Relaxed structures: Fm-3m ThSe(100) on P63/mmc Hf2S(0001)

5 cells of ThSe(100) on 9 of Hf2S(0001), with [001] along [1-100]; the film is strained by +2.2% and −1.6% in the plane and +0.1% along its normal. The learned potential PET-MAD placed the film on the substrate, for up to three pairs of terminations. DFT then relaxed up to 6 Å on each side of the interface, with the rest of the substrate held and the rest of the film rigid, and the same atoms of each slab alone.

The interface (36 Hf, 18 S, 20 Se and 20 Th atoms), relaxed in r2SCAN+rVV10:
94
Lattice="0 5.8296 0 -15.1459 -2.9148 0 0 0 35.84" pbc="T T F"
S -13.465 -0.004 7.024
S -10.099 -0.004 7.024
S -6.734 -0.004 7.024
S -3.368 -0.004 7.024
S -11.782 2.911 7.024
S -8.416 2.911 7.024
S -5.051 2.911 7.024
S -1.685 2.911 7.024
S -0.002 5.826 7.024
Hf -11.779 -0.974 8.559
Hf -8.414 -0.974 8.559
Hf -13.462 1.941 8.559
Hf -10.096 1.941 8.559
Hf -6.731 1.94 8.559
Hf -3.365 1.94 8.559
Hf 0.001 1.941 8.559
Hf -5.048 4.855 8.559
Hf -1.682 4.855 8.559
Hf -13.463 -1.944 10.969
Hf -10.097 -1.944 10.969
Hf -11.78 0.971 10.969
Hf -8.415 0.971 10.969
Hf -5.049 0.971 10.969
Hf -1.683 0.971 10.969
Hf -6.732 3.886 10.969
Hf -3.366 3.886 10.969
Hf 0 3.886 10.969
S -13.466 0.011 12.728
S -10.091 -0.011 12.735
S -6.731 -0.001 12.713
S -3.366 -0.002 12.712
S -11.775 2.928 12.73
S -8.438 2.921 12.735
S -5.048 2.905 12.706
S -1.66 2.921 12.73
S -0.004 5.82 12.731
Hf -6.73 3.866 14.442
Hf -3.365 3.867 14.441
Hf -13.491 -1.924 14.46
Hf -10.141 -1.939 14.546
Hf -15.105 0.975 14.533
Hf -11.752 0.988 14.458
Hf -8.387 0.981 14.47
Hf -5.045 0.972 14.454
Hf -1.706 0.982 14.464
Hf -8.322 -0.993 16.787
Hf -5.048 -0.968 16.753
Hf -11.989 -0.855 16.842
Hf -13.269 2.048 16.825
Hf -1.758 4.844 16.776
Hf -10.012 1.84 16.883
Hf -6.656 1.944 16.863
Hf -3.42 1.947 16.861
Hf -0.087 1.858 16.884
Se -1.895 3.204 19.046
Se -5.01 0.577 19.122
Se -8.136 3.195 19.057
Se -14.126 -2.481 19.225
Se -11.029 0.394 19.235
Th -14.06 0.418 19.731
Th -7.991 0.352 19.719
Th -2.019 0.364 19.712
Th -11.115 3.306 19.73
Th -5.007 3.408 19.726
Th -14.09 -2.533 22.306
Th -11.047 0.375 22.309
Th -5 0.404 22.272
Th -8.024 3.275 22.269
Th -1.964 3.28 22.266
Se -14.086 0.381 22.725
Se -8.026 0.357 22.733
Se -1.969 0.362 22.728
Se -11.047 3.289 22.723
Se -4.993 3.323 22.734
Se -14.082 -2.55 25.323
Se -11.053 0.365 25.323
Se -4.995 0.365 25.323
Se -8.024 3.28 25.323
Se -1.965 3.28 25.323
Th -14.081 0.365 25.69
Th -8.023 0.365 25.69
Th -1.965 0.365 25.69
Th -11.052 3.279 25.69
Th -4.994 3.279 25.69
Th -14.082 -2.593 28.173
Th -11.053 0.321 28.173
Th -4.995 0.321 28.173
Th -8.024 3.236 28.173
Th -1.965 3.236 28.173
Se -14.084 0.322 28.782
Se -8.026 0.322 28.782
Se -1.968 0.322 28.782
Se -11.055 3.236 28.782
Se -4.997 3.236 28.782

The strained slab of Fm-3m ThSe(100) alone (20 Se and 20 Th atoms), relaxed in r2SCAN+rVV10:
40
Lattice="0 5.8296 0 -15.1459 -2.9148 0 0 0 23.04" pbc="T T F"
Se -14.085 -2.502 6.748
Se -11.056 0.412 6.748
Se -4.998 0.412 6.748
Se -8.027 3.327 6.748
Se -1.969 3.327 6.748
Th -14.085 0.413 7.382
Th -8.027 0.413 7.382
Th -1.969 0.413 7.382
Th -11.056 3.327 7.382
Th -4.998 3.327 7.382
Th -14.085 -2.497 9.877
Th -11.056 0.418 9.877
Th -4.998 0.418 9.877
Th -8.027 3.332 9.877
Th -1.969 3.332 9.877
Se -14.085 0.418 10.281
Se -8.027 0.418 10.281
Se -1.969 0.418 10.281
Se -11.056 3.333 10.281
Se -4.998 3.333 10.281
Se -14.087 -2.495 12.896
Se -11.057 0.42 12.896
Se -4.999 0.42 12.896
Se -8.028 3.334 12.896
Se -1.97 3.334 12.896
Th -14.086 0.419 13.262
Th -8.028 0.419 13.262
Th -1.969 0.419 13.262
Th -11.057 3.334 13.262
Th -4.998 3.334 13.262
Th -14.086 -2.539 15.745
Th -11.057 0.376 15.745
Th -4.999 0.376 15.745
Th -8.028 3.291 15.745
Th -1.97 3.291 15.745
Se -14.089 0.376 16.355
Se -8.03 0.376 16.355
Se -1.972 0.376 16.355
Se -11.059 3.291 16.355
Se -5.001 3.291 16.355

The interface (36 Hf, 18 S, 20 Se and 20 Th atoms), relaxed in r2SCAN+rVV10:
94
Lattice="0 5.8296 0 -15.1459 -2.9148 0 0 0 35.84" pbc="T T F"
Hf -13.463 -1.942 6.944
Hf -10.097 -1.942 6.944
Hf -11.78 0.972 6.944
Hf -8.414 0.972 6.944
Hf -5.048 0.972 6.944
Hf -1.683 0.972 6.944
Hf -6.731 3.887 6.944
Hf -3.365 3.887 6.944
Hf 0 3.887 6.944
Hf -15.143 -0.972 9.248
Hf -11.777 -0.972 9.248
Hf -8.412 -0.972 9.248
Hf -13.46 1.942 9.248
Hf -10.095 1.942 9.248
Hf -6.729 1.942 9.248
Hf -3.363 1.942 9.248
Hf -5.046 4.857 9.248
Hf -1.68 4.857 9.248
S -13.463 -0.002 11.015
S -10.098 -0.002 11.015
S -6.732 -0.002 11.015
S -3.366 -0.002 11.015
S -11.78 2.913 11.015
S -8.415 2.913 11.015
S -5.049 2.913 11.015
S -1.683 2.913 11.015
S 0 5.828 11.015
Hf -11.769 -0.975 12.793
Hf -8.405 -0.978 12.807
Hf -5.056 -0.972 12.805
Hf -13.457 1.943 12.779
Hf -10.09 1.942 12.803
Hf -6.74 1.937 12.808
Hf -3.377 1.94 12.794
Hf 0 1.938 12.774
Hf -1.689 4.858 12.78
Hf -13.463 -1.931 15.116
Hf -11.787 0.962 15.126
Hf -1.683 0.985 15.117
Hf -3.359 3.878 15.129
Hf 0 3.875 15.091
Hf -10.078 -1.938 15.159
Hf -8.423 0.936 15.171
Hf -5.069 0.978 15.164
Hf -6.723 3.853 15.174
S -3.357 -0.017 16.721
S -11.787 2.895 16.719
S 0.001 5.795 16.712
S -6.746 -0.067 16.841
S -8.403 2.847 16.832
S -13.508 0.019 16.866
S -10.175 0.012 16.913
S -4.971 2.929 16.917
S -1.636 2.935 16.868
Th -12.019 -1.301 18.858
Th -3.126 1.617 18.862
Th 0.001 4.254 18.978
Th -9.019 1.414 19.205
Th -6.116 4.335 19.226
Se -15.142 -1.554 19.605
Se -9.106 -1.503 19.603
Se -6.037 1.419 19.604
Se -12.125 1.599 19.607
Se -3.014 4.52 19.605
Se -12.105 -1.449 22.37
Se -15.143 1.471 22.387
Se -3.034 1.474 22.378
Th -9.049 -1.49 22.5
Th -15.144 -1.438 22.516
Se -9.097 1.424 22.462
Th -6.089 1.433 22.5
Th -12.095 1.463 22.511
Se -6.041 4.346 22.466
Th -3.044 4.386 22.508
Se -9.089 -1.498 25.348
Se -12.118 1.417 25.348
Se -6.06 1.417 25.348
Se -0.001 1.417 25.348
Se -3.03 4.332 25.348
Th -12.117 -1.498 25.714
Th -9.088 1.417 25.714
Th -3.03 1.417 25.714
Th -6.059 4.331 25.714
Th -0.001 4.331 25.714
Th -9.089 -1.541 28.197
Th -12.118 1.373 28.197
Th -6.06 1.373 28.197
Th -0.001 1.373 28.197
Th -3.03 4.288 28.197
Se -12.12 -1.541 28.807
Se -9.091 1.374 28.807
Se -3.033 1.374 28.807
Se -6.062 4.288 28.807
Se -0.004 4.288 28.807
